Relaxed crystal structures

BaSi4O9 (P-6c2), relaxed in r2SCAN0:
{"group": "P-6c2", "cell": {"a": 6.478, "c": 9.326}, "sites": [["Ba", "2a", 0, 0, 0], ["Si", "2c", "1/3", "2/3", 0], ["Si", "6k", 0.4544, 0.0327, 0.25], ["O", "6k", 0.4032, 0.2569, 0.25], ["O", "12l", 0.1106, 0.4402, 0.1072]]}

ZnGa2O4 (Fd-3m), relaxed in r2SCAN0:
{"group": "Fd-3m", "origin": 2, "cell": {"a": 8.271}, "sites": [["Zn", "8a", 0.125, 0.125, 0.125], ["Ga", "16d", 0.5, 0.5, 0.5], ["O", "32e", 0.2618, 0.2618, 0.2618]]}

Cd3BeTe4 (P-43m), relaxed in r2SCAN0:
{"group": "P-43m", "cell": {"a": 6.3}, "sites": [["Cd", "3c", 0, 0.5, 0.5], ["Be", "1a", 0, 0, 0], ["Te", "4e", 0.2279, 0.2279, 0.2279]]}

Cd3BeTe4 (I-42m), relaxed in r2SCAN0:
{"group": "I-42m", "cell": {"a": 6.314, "c": 12.495}, "sites": [["Be", "2a", 0, 0, 0], ["Cd", "2b", 0, 0, 0.5], ["Cd", "4d", 0, 0.5, 0.25], ["Te", "8i", 0.2248, 0.2248, 0.1144]]}

Sc2Ge2O7 (Fd-3m), relaxed in r2SCAN0:
{"group": "Fd-3m", "origin": 2, "cell": {"a": 9.541}, "sites": [["Sc", "16c", 0, 0, 0], ["Ge", "16d", 0.5, 0.5, 0.5], ["O", "8a", 0.125, 0.125, 0.125], ["O", "48f", 0.4187, 0.125, 0.125]]}

Sc2Ge2O7 (C2/m), relaxed in r2SCAN0:
{"group": "C2/m", "cell": {"a": 6.533, "b": 8.658, "c": 4.891, "beta": 102.67}, "sites": [["Sc", "4g", 0, 0.3096, 0], ["Ge", "4i", 0.2364, 0, 0.4039], ["O", "2c", 0, 0, 0.5], ["O", "4i", 0.412, 0, 0.7286], ["O", "8j", 0.2381, 0.166, 0.2048]]}

Y3Cu3Sb4 (I-43d), relaxed in r2SCAN0:
{"group": "I-43d", "cell": {"a": 9.554}, "sites": [["Y", "12a", 0.375, 0, 0.25], ["Cu", "12b", 0.875, 0, 0.25], ["Sb", "16c", 0.0773, 0.0773, 0.0773]]}

La3In5O12 (Ia-3d), relaxed in r2SCAN0:
{"group": "Ia-3d", "cell": {"a": 13.294}, "sites": [["La", "24c", 0.125, 0, 0.25], ["In", "16a", 0, 0, 0], ["In", "24d", 0.375, 0, 0.25], ["O", "96h", 0.0246, 0.0581, 0.6502]]}
